Relaxed structures from a DFT study of the aqueous cleavage of the Si-O bond of Si(OH)3-OC2H5 (a cluster model of deposited SiO2) by HF2⁻; 3 further explicit waters

They can include metastable forms and fragments. Learned potentials proposed many of the starting structures.

The reactants' complex (2 C, 2 F, 15 H, 7 O and 1 Si atoms, charge -1, singlet), relaxed in B3LYP-D4 in a continuum of water:
27
pbc="F F F"
C 2.12 -1.43 -2.288
C 1.303 -1.31 -1.015
O 0.512 -0.104 -1.021
Si -1.104 -0.049 -1.346
O -1.932 -1.052 -0.368
O -1.542 1.512 -1.264
O -1.447 -0.631 -2.84
F -1.776 -0.655 2.195
F -2.538 1.465 2.73
O 1.438 1.496 1.074
O -0.948 2.859 0.957
O 0.791 -0.491 2.895
H 2.781 -0.558 -2.41
H 2.745 -2.336 -2.247
H 1.466 -1.501 -3.172
H 0.645 -2.185 -0.884
H 1.959 -1.256 -0.132
H -1.874 -0.916 0.617
H -1.339 2.042 -0.438
H -1.038 -0.196 -3.602
H -2.208 0.497 2.498
H 1.202 1.014 0.252
H 1.283 0.82 1.776
H -0.057 2.452 1.104
H -1.523 2.451 1.638
H 1.235 -1.316 2.648
H -0.155 -0.623 2.642

The products' complex (2 C, 2 F, 15 H, 7 O and 1 Si atoms, charge -1, singlet), relaxed in B3LYP-D4 in a continuum of water:
27
pbc="F F F"
C 0.639 -2.391 -2.227
C -0.632 -1.589 -2.034
O -0.455 -0.677 -0.941
Si 0.821 -0.528 2.455
O 0.024 -1.581 1.505
O -0.126 0.61 3.109
O 2.169 0.054 1.754
F 1.339 -1.394 3.713
F -1.378 2.16 1.585
O -2.531 0.9 -0.352
O 0.412 3.331 0.114
O 1.699 1.029 -0.672
H 0.882 -2.967 -1.32
H 1.49 -1.731 -2.459
H 0.514 -3.099 -3.061
H -1.485 -2.255 -1.817
H -0.876 -1.016 -2.945
H -0.162 -1.307 0.562
H -0.641 1.239 2.499
H 2.07 0.434 0.831
H -3.276 0.399 0.012
H -1.275 -0.127 -0.798
H -2.134 1.388 0.427
H -0.276 2.926 0.714
H 0.972 3.866 0.696
H 0.946 0.436 -0.908
H 1.271 1.892 -0.444

An intermediate (2 C, 2 F, 15 H, 7 O and 1 Si atoms, charge -1, singlet), relaxed in B3LYP-D4 in a continuum of water:
27
pbc="F F F"
C 1.049 -1.044 -2.597
C 0.374 -1.462 -1.302
O 0.481 -0.425 -0.33
Si 0.687 -0.751 1.367
O -0.783 -1.593 1.438
O 2.113 -1.598 1.1
O 0.705 0.912 1.64
F 0.876 -1.009 3.103
F -1.062 3.505 -0.828
O -1.477 1.177 -0.99
O -3.037 -0.146 0.798
O 1.554 2.989 0.038
H 2.125 -0.864 -2.437
H 0.6 -0.119 -2.993
H 0.939 -1.833 -3.359
H 0.831 -2.389 -0.92
H -0.695 -1.681 -1.483
H -0.955 -1.973 2.312
H 2.495 -1.961 1.911
H 0.806 1.142 2.575
H -1.267 2.462 -0.882
H -0.659 0.64 -0.739
H -2.168 0.839 -0.364
H -3.274 0.352 1.595
H -2.255 -0.692 1.062
H 0.697 3.304 -0.309
H 1.299 2.217 0.594

An intermediate (2 C, 2 F, 15 H, 7 O and 1 Si atoms, charge -1, singlet), relaxed in B3LYP-D4 in a continuum of water:
27
pbc="F F F"
C 0.303 -0.685 3.316
C -0.484 -0.061 2.182
O 0.361 0.145 1.03
Si 0.272 1.593 -0.156
O 1.341 0.789 -1.15
O 0.813 2.54 1.103
O -1.371 1.294 -0.291
F 0.208 2.901 -1.243
F 1.444 -1.683 -0.09
O 0.356 0.012 -3.612
O -0.149 -2.342 -2.114
O -2.402 -1.262 -0.845
H -0.36 -0.842 4.181
H 0.715 -1.663 3.02
H 1.134 -0.033 3.628
H -0.877 0.923 2.466
H -1.331 -0.696 1.88
H 1.588 -0.126 -0.885
H 0.863 3.481 0.882
H -1.834 1.926 -0.861
H 0.781 -0.74 0.638
H 0.755 0.403 -2.8
H 1.082 -0.033 -4.252
H 0.472 -2.168 -1.364
H 0.025 -1.606 -2.74
H -1.646 -1.692 -1.307
H -2.059 -0.372 -0.614
